Relaxed structures: P4/nmm AgLaOS(001) on C2/m In2Ge2O7(110)

5 cells of AgLaOS(001) on 3 of In2Ge2O7(110), with [110] along [1-10]; the film is strained by +3.8% and −4.7% in the plane and +0.8% along its normal. The learned potential PET-MAD placed the film on the substrate, for up to three pairs of terminations. DFT then relaxed up to 6 Å on each side of the interface, with the rest of the substrate held and the rest of the film rigid, and the same atoms of each slab alone.

The interface (20 Ag, 24 Ge, 24 In, 20 La, 104 O and 20 S atoms), relaxed in r2SCAN+rVV10:
212
Lattice="-0.714 5.485 0 -14.8155 0 0 0 0 51.84" pbc="T T F"
O -14.989 2.613 6.532
O -10.051 2.613 6.532
O -5.112 2.613 6.532
O -11.846 0.142 6.791
O -6.907 0.142 6.791
O -1.969 0.142 6.791
In -13.558 3.894 7.313
In -8.619 3.894 7.313
In -3.681 3.894 7.313
Ge -11.021 1.515 7.512
Ge -6.083 1.515 7.512
Ge -1.144 1.515 7.512
O -12.19 2.593 8.337
O -7.251 2.593 8.337
O -2.313 2.593 8.337
O -14.847 0.961 8.748
O -9.908 0.961 8.748
O -4.97 0.961 8.748
O -14.202 4.074 9.285
O -9.264 4.074 9.285
O -4.325 4.074 9.285
Ge -15.125 5.358 10.036
Ge -10.187 5.358 10.036
Ge -5.248 5.358 10.036
In -12.749 2.867 10.408
In -7.81 2.867 10.408
In -2.872 2.867 10.408
O -11.592 4.682 10.835
O -6.653 4.682 10.835
O -1.715 4.682 10.835
O -13.474 0.969 11.036
O -8.535 0.969 11.036
O -3.597 0.969 11.036
O -11.312 2.071 11.92
O -6.374 2.071 11.92
O -1.435 2.071 11.92
O -13.949 3.906 11.904
O -9.011 3.906 11.904
O -4.072 3.906 11.904
In -12.019 0.142 12.446
In -7.081 0.142 12.446
In -2.142 0.142 12.446
Ge -10.341 3.225 12.822
Ge -5.402 3.225 12.822
Ge -0.464 3.225 12.822
O -11.312 4.422 13.665
O -6.374 4.422 13.665
O -1.435 4.422 13.665
O -14.488 2.309 14.055
O -9.55 2.309 14.055
O -4.611 2.309 14.055
O -12.726 0.197 14.445
O -7.787 0.197 14.445
O -2.849 0.197 14.445
Ge -13.697 1.394 15.288
Ge -8.759 1.394 15.288
Ge -3.82 1.394 15.288
In -12.019 4.477 15.664
In -7.081 4.477 15.664
In -2.142 4.477 15.664
O -10.089 0.713 16.206
O -5.151 0.713 16.206
O -0.212 0.713 16.206
O -12.726 2.547 16.19
O -7.787 2.547 16.19
O -2.849 2.547 16.19
O -12.521 0.009 17.154
O -7.582 0.009 17.154
O -2.644 0.009 17.154
O -10.598 3.659 17.17
O -5.66 3.659 17.17
O -0.721 3.659 17.17
In -11.305 1.73 17.696
In -6.367 1.73 17.696
In -1.428 1.73 17.696
Ge -14.565 4.813 18.072
Ge -9.627 4.813 18.072
Ge -4.688 4.813 18.072
O -14.823 0.525 18.915
O -9.884 0.525 18.915
O -4.946 0.525 18.915
O -13.774 3.897 19.305
O -8.836 3.897 19.305
O -3.897 3.897 19.305
O -12.012 1.784 19.695
O -7.073 1.784 19.695
O -2.135 1.784 19.695
Ge -12.983 2.982 20.538
Ge -8.045 2.982 20.538
Ge -3.106 2.982 20.538
In -10.591 0.58 20.914
In -5.652 0.58 20.914
In -0.714 0.58 20.914
O -12.012 4.135 21.441
O -7.073 4.135 21.441
O -2.135 4.135 21.441
O -14.313 2.301 21.456
O -9.375 2.301 21.456
O -4.437 2.301 21.456
O -4.897 5.235 22.237
O -9.857 5.276 22.344
O -6.819 1.575 22.438
O -14.819 5.274 22.422
O -11.765 1.544 22.537
O -1.852 1.511 22.543
In -5.579 3.338 22.902
In -10.581 3.356 22.914
In -0.699 3.338 22.987
Ge -3.265 0.805 23.302
Ge -8.219 0.956 23.277
Ge -13.18 0.933 23.394
O -4.211 2.036 24.101
O -9.138 2.211 24.086
O -14.091 2.2 24.207
O -3.645 5.016 24.456
O -7.648 0.011 24.619
O -13.418 5.409 24.738
O -6.362 3.373 24.864
O -11.062 3.759 24.937
O -1.298 3.595 25.026
Ge -7.292 4.645 25.667
Ge -2.579 4.564 25.769
Ge -12.177 4.822 25.809
In -4.997 2.161 26.042
In -9.736 2.501 26.084
In -14.764 2.468 26.271
O -5.458 0.218 26.478
O -1.153 0.535 26.454
O -10.543 0.639 26.556
O -3.537 3.46 26.758
O -13.093 3.735 26.828
O -8.35 3.841 26.794
Ag -14.17 0.005 27.791
Ag -11.647 2.369 28.125
Ag -8.386 0.265 28.179
Ag -2.611 1.538 28.199
Ag -5.709 3.849 28.192
S -0.784 3.099 28.628
S -6.925 1.967 29.133
S -10.365 4.019 29.388
S -4.381 5.352 29.543
S -12.831 0.815 29.606
La -0.911 0.307 30.989
La -9.991 1.393 30.987
La -4.215 2.477 31.004
La -13.184 3.599 30.954
La -7.441 4.679 30.981
O -8.33 0.297 32.216
O -5.459 0.85 32.23
O -2.542 1.407 32.243
O -14.507 1.953 32.194
O -8.683 3.036 32.199
O -2.889 4.129 32.188
O -14.847 4.675 32.231
O -11.936 5.233 32.249
O -11.586 2.492 32.276
O -5.818 3.595 32.251
La -12.855 0.848 33.469
La -7.072 1.945 33.469
La -1.288 3.042 33.469
La -10.32 4.139 33.469
La -4.537 5.236 33.469
S -0.931 0.293 35.021
S -9.963 1.39 35.021
S -4.179 2.487 35.021
S -13.211 3.584 35.021
S -7.428 4.681 35.021
Ag -5.45 0.856 36.72
Ag -14.483 1.953 36.72
Ag -8.699 3.05 36.72
Ag -2.916 4.147 36.72
Ag -11.948 5.244 36.72
Ag -8.338 0.308 36.815
Ag -2.555 1.405 36.815
Ag -11.587 2.502 36.815
Ag -5.803 3.599 36.815
Ag -14.836 4.696 36.815
S -12.855 0.844 38.514
S -7.071 1.941 38.514
S -1.288 3.038 38.514
S -10.32 4.135 38.514
S -4.537 5.232 38.514
La -0.935 0.296 40.069
La -9.967 1.393 40.069
La -4.184 2.49 40.069
La -13.216 3.587 40.069
La -7.432 4.684 40.069
O -8.342 0.296 41.339
O -5.451 0.843 41.308
O -2.559 1.393 41.339
O -14.483 1.94 41.308
O -11.591 2.49 41.339
O -8.7 3.037 41.308
O -5.808 3.587 41.339
O -2.916 4.134 41.308
O -14.84 4.684 41.339
O -11.948 5.231 41.308
La -12.856 0.848 42.536
La -7.073 1.945 42.536
La -1.29 3.042 42.536
La -10.322 4.138 42.536
La -4.538 5.236 42.536
S -0.94 0.293 44.239
S -9.972 1.39 44.239
S -4.189 2.487 44.239
S -13.221 3.584 44.239
S -7.438 4.681 44.239
Ag -5.448 0.836 45.353
Ag -14.48 1.933 45.353
Ag -8.696 3.03 45.353
Ag -2.913 4.127 45.353
Ag -11.945 5.224 45.353

The strained slab of P4/nmm AgLaOS(001) alone (20 Ag, 20 La, 20 O and 20 S atoms), relaxed in r2SCAN+rVV10:
80
Lattice="-0.714 5.485 0 -14.8155 0 0 0 0 30.24" pbc="T T F"
Ag -2.321 1.276 6.535
Ag -11.408 2.362 6.538
Ag -15.061 4.89 6.523
Ag -8.467 0.408 6.551
Ag -5.799 3.628 6.556
S -7.066 1.963 7.644
S -4.495 5.263 7.643
S -12.849 0.856 7.654
S -1.26 3.07 7.657
S -10.319 4.142 7.653
La -4.163 2.506 9.329
La -13.201 3.607 9.311
La -7.419 4.704 9.337
La -0.917 0.314 9.381
La -9.953 1.413 9.372
O -8.322 0.312 10.604
O -5.435 0.863 10.561
O -2.55 1.416 10.605
O -14.468 1.959 10.572
O -11.584 2.515 10.595
O -8.684 3.058 10.575
O -5.791 3.605 10.583
O -2.9 4.153 10.576
O -14.815 4.696 10.6
O -11.932 5.252 10.569
La -12.843 0.864 11.829
La -7.06 1.961 11.829
La -1.276 3.058 11.829
La -10.308 4.155 11.829
La -4.525 5.252 11.829
S -0.919 0.309 13.381
S -9.951 1.406 13.381
S -4.167 2.503 13.381
S -13.2 3.6 13.381
S -7.416 4.697 13.381
Ag -5.439 0.872 15.081
Ag -14.471 1.969 15.081
Ag -8.687 3.066 15.081
Ag -2.904 4.163 15.081
Ag -11.936 5.26 15.081
Ag -8.326 0.324 15.176
Ag -2.543 1.421 15.176
Ag -11.575 2.518 15.176
Ag -5.792 3.615 15.176
Ag -14.824 4.712 15.176
S -12.843 0.86 16.875
S -7.059 1.957 16.875
S -1.276 3.054 16.875
S -10.308 4.151 16.875
S -4.525 5.248 16.875
La -0.923 0.312 18.43
La -9.955 1.409 18.43
La -4.172 2.506 18.43
La -13.204 3.603 18.43
La -7.42 4.7 18.43
O -8.33 0.312 19.699
O -5.439 0.859 19.668
O -2.547 1.409 19.699
O -14.471 1.956 19.668
O -11.579 2.506 19.699
O -8.688 3.053 19.668
O -5.796 3.603 19.699
O -2.904 4.15 19.668
O -14.828 4.7 19.699
O -11.937 5.247 19.668
La -12.844 0.864 20.897
La -7.061 1.96 20.897
La -1.278 3.058 20.897
La -10.31 4.154 20.897
La -4.526 5.252 20.897
S -0.928 0.309 22.6
S -9.96 1.406 22.6
S -4.177 2.503 22.6
S -13.209 3.6 22.6
S -7.426 4.697 22.6
Ag -5.436 0.852 23.714
Ag -14.468 1.949 23.714
Ag -8.684 3.046 23.714
Ag -2.901 4.143 23.714
Ag -11.933 5.24 23.714
